Relaxed structures: Pmc21 AlGaN2(100) [wurtzite (11-20)] on Fm-3m MgS(100)

1 cell of AlGaN2(100) on 2 of MgS(100), with [010] along [001]; the film is strained by +1.8% and −4.7% in the plane and +1.4% along its normal. The learned potential PET-MAD placed the film on the substrate, for up to three pairs of terminations. DFT then relaxed up to 6 Å on each side of the interface, with the rest of the substrate held and the rest of the film rigid, and the same atoms of each slab alone.

The interface (12 Al, 12 Ga, 14 Mg, 24 N and 14 S atoms), relaxed in r2SCAN+rVV10:
76
Lattice="3.6629 3.6629 0 -3.6629 3.6629 0 0 0 50.4" pbc="T T F"
S -1.833 5.491 7.609
S 1.83 5.491 7.609
Mg -0.003 3.662 7.792
Mg 3.66 3.662 7.792
Mg 1.831 1.831 10.22
Mg 1.831 5.494 10.22
S -0.001 3.66 10.3
S -0.001 7.323 10.3
Mg 0 0 12.864
S -1.831 1.832 12.864
S 1.831 1.831 12.864
Mg 0 3.663 12.864
S 0 0 15.454
Mg -1.831 1.831 15.454
Mg 1.831 1.831 15.454
S 0 3.663 15.454
Mg 0 0 18.044
S -1.831 1.831 18.044
S 1.831 1.831 18.044
Mg 0 3.663 18.044
Mg -1.833 1.84 20.613
Mg 1.826 1.836 20.613
S 0.006 3.671 20.641
S 3.658 3.66 20.641
S -1.747 1.847 23.196
S -1.841 5.415 23.196
Mg 0.001 3.649 23.304
Mg -3.644 3.668 23.304
N 0.471 3.77 25.324
N -0.1 6.86 25.324
Al 1.848 2.545 25.425
Al 1.124 5.483 25.425
Ga -0.013 0.619 26.896
N -1.448 1.959 26.921
Ga -0.613 3.682 26.896
N -1.953 5.117 26.92
Al 1.829 2.454 28.517
N 0.483 3.791 28.503
Al 1.215 5.503 28.517
N -0.122 6.848 28.503
Ga -0.024 0.61 30.099
N -1.446 1.966 30.101
Ga -0.605 3.694 30.099
N -1.961 5.117 30.101
Al 1.822 2.45 31.691
N 0.49 3.801 31.691
Al 1.222 5.507 31.691
N -0.125 6.837 31.691
Ga -0.026 0.607 33.283
N -1.447 1.964 33.284
Ga -0.608 3.695 33.284
N -1.968 5.119 33.283
Al 1.822 2.45 34.876
N 0.49 3.801 34.876
Al 1.222 5.507 34.877
N -0.125 6.837 34.876
Ga -0.026 0.607 36.468
N -1.447 1.964 36.469
Ga -0.608 3.695 36.469
N -1.968 5.119 36.469
Al 1.822 2.451 38.056
N 0.485 3.795 38.058
Al 1.216 5.505 38.056
N -0.129 6.841 38.058
Ga -0.024 0.618 39.629
Ga -0.616 3.689 39.63
N -1.46 1.962 39.653
N -1.96 5.125 39.653
N 0.486 3.786 41.244
N -0.119 6.842 41.244
Al 1.84 2.461 41.268
Al 1.206 5.488 41.268
Ga -0.004 0.818 42.643
Ga -0.813 3.669 42.643
N -1.442 1.939 42.82
N -1.937 5.107 42.819

The strained slab of Pmc21 AlGaN2(100) [wurtzite (11-20)] alone (12 Al, 12 Ga and 24 N atoms), relaxed in r2SCAN+rVV10:
48
Lattice="3.6629 3.6629 0 -3.6629 3.6629 0 0 0 30.72" pbc="T T F"
N 0.494 3.772 6.589
N -0.102 6.838 6.589
Al 1.862 2.642 6.803
Al 1.028 5.47 6.803
Ga -0.006 0.611 8.162
N -1.441 1.961 8.214
Ga -0.605 3.676 8.162
N -1.954 5.111 8.214
Al 1.828 2.453 9.817
N 0.482 3.793 9.797
Al 1.218 5.505 9.818
N -0.123 6.849 9.797
Ga -0.025 0.609 11.392
N -1.445 1.968 11.399
Ga -0.604 3.696 11.391
N -1.962 5.116 11.399
Al 1.821 2.451 12.986
N 0.489 3.802 12.986
Al 1.221 5.508 12.987
N -0.126 6.838 12.986
Ga -0.027 0.608 14.579
N -1.448 1.965 14.579
Ga -0.609 3.696 14.579
N -1.969 5.12 14.579
Al 1.821 2.451 16.171
N 0.489 3.802 16.171
Al 1.221 5.508 16.172
N -0.126 6.838 16.171
Ga -0.027 0.608 17.764
N -1.448 1.965 17.764
Ga -0.609 3.696 17.764
N -1.969 5.12 17.764
Al 1.821 2.452 19.352
N 0.484 3.796 19.353
Al 1.215 5.506 19.351
N -0.13 6.842 19.353
Ga -0.025 0.619 20.925
N -1.461 1.963 20.948
Ga -0.617 3.69 20.925
N -1.961 5.126 20.948
N 0.485 3.787 22.539
N -0.12 6.843 22.54
Al 1.839 2.462 22.563
Al 1.205 5.489 22.563
Ga -0.005 0.819 23.939
Ga -0.814 3.67 23.938
N -1.443 1.94 24.115
N -1.938 5.108 24.115

The interface (12 Al, 12 Ga, 14 Mg, 24 N and 14 S atoms), relaxed in r2SCAN+rVV10:
76
Lattice="3.6629 3.6629 0 -3.6629 3.6629 0 0 0 50.4" pbc="T T F"
S -1.833 5.491 7.575
S 1.83 5.491 7.575
Mg -0.003 3.662 7.759
Mg 3.66 3.662 7.759
Mg 1.831 1.831 10.187
Mg 1.831 5.494 10.187
S -0.001 3.66 10.267
S -0.001 7.323 10.267
Mg 0 0 12.831
S -1.831 1.832 12.831
S 1.831 1.831 12.831
Mg 0 3.663 12.831
S 0 0 15.421
Mg -1.831 1.831 15.421
Mg 1.831 1.831 15.421
S 0 3.663 15.421
Mg 0 0 18.011
S -1.831 1.831 18.011
S 1.831 1.831 18.011
Mg 0 3.663 18.011
S 0.004 0.006 20.614
Mg -1.836 1.838 20.573
Mg 1.828 1.839 20.573
S -0.003 3.662 20.614
S 1.835 5.417 23.163
S -1.748 5.496 23.163
Mg 0.025 3.669 23.296
Mg -0.001 7.307 23.296
N -0.088 3.28 25.349
N -3.274 3.757 25.349
Ga 1.149 1.833 25.421
Ga -1.827 2.521 25.421
Al 3.057 3.648 26.902
Al 0.021 4.275 26.902
N 1.729 4.995 26.917
N -1.326 5.603 26.917
Ga 1.232 1.846 28.514
Ga -1.839 2.437 28.514
N -0.112 3.279 28.507
N -3.272 3.781 28.507
Al 3.065 3.66 30.099
Al 0.008 4.269 30.098
N 1.721 4.998 30.098
N -1.33 5.612 30.099
Ga 1.239 1.852 31.691
Ga -1.842 2.427 31.691
N -0.121 3.276 31.691
N -3.263 3.784 31.691
Al 3.069 3.664 33.284
Al 0.006 4.271 33.283
N 1.722 4.994 33.283
N -1.326 5.621 33.283
Ga 1.239 1.852 34.876
Ga -1.842 2.427 34.876
N -0.121 3.276 34.876
N -3.263 3.784 34.876
Al 3.069 3.664 36.469
Al 0.006 4.271 36.468
N 1.722 4.994 36.468
N -1.326 5.621 36.468
Ga 1.243 1.85 38.058
Ga -1.837 2.429 38.057
N -0.113 3.269 38.053
N -3.257 3.786 38.054
Al 3.065 3.662 39.629
Al 0.012 4.273 39.628
N 1.723 5.005 39.653
N -1.333 5.613 39.652
N -0.109 3.259 41.231
N -3.25 3.782 41.232
Ga 1.245 1.834 41.283
Ga -1.823 2.429 41.282
Al 2.88 3.626 42.632
Al 0.049 4.456 42.631
N 1.747 4.987 42.849
N -1.311 5.589 42.848

The strained slab of Pmc21 AlGaN2(100) [wurtzite (11-20)] alone (12 Al, 12 Ga and 24 N atoms), relaxed in r2SCAN+rVV10:
48
Lattice="3.6629 3.6629 0 -3.6629 3.6629 0 0 0 30.72" pbc="T T F"
N -0.092 3.254 6.601
N -3.245 3.763 6.601
Ga 1.05 1.828 6.762
Ga -1.819 2.622 6.762
Al 3.062 3.646 8.148
Al 0.025 4.273 8.148
N 1.73 4.991 8.175
N -1.319 5.605 8.175
Ga 1.236 1.846 9.783
Ga -1.837 2.435 9.783
N -0.109 3.28 9.772
N -3.271 3.781 9.772
Al 3.068 3.66 11.363
Al 0.01 4.268 11.362
N 1.723 4.996 11.365
N -1.326 5.613 11.366
Ga 1.241 1.851 12.956
Ga -1.84 2.426 12.956
N -0.119 3.275 12.956
N -3.261 3.783 12.956
Al 3.071 3.663 14.549
Al 0.009 4.27 14.548
N 1.725 4.993 14.548
N -1.323 5.621 14.548
Ga 1.241 1.851 16.141
Ga -1.84 2.426 16.141
N -0.119 3.275 16.141
N -3.261 3.783 16.141
Al 3.071 3.663 17.734
Al 0.009 4.27 17.733
N 1.725 4.993 17.733
N -1.323 5.621 17.733
Ga 1.245 1.849 19.323
Ga -1.835 2.428 19.322
N -0.11 3.268 19.319
N -3.255 3.785 19.319
Al 3.067 3.661 20.894
Al 0.014 4.272 20.893
N 1.726 5.005 20.918
N -1.33 5.613 20.918
Ga 1.248 1.833 22.548
Ga -1.82 2.428 22.547
N -0.106 3.259 22.496
N -3.247 3.782 22.497
Al 2.883 3.625 23.898
Al 0.052 4.455 23.896
N 1.749 4.986 24.115
N -1.308 5.588 24.113
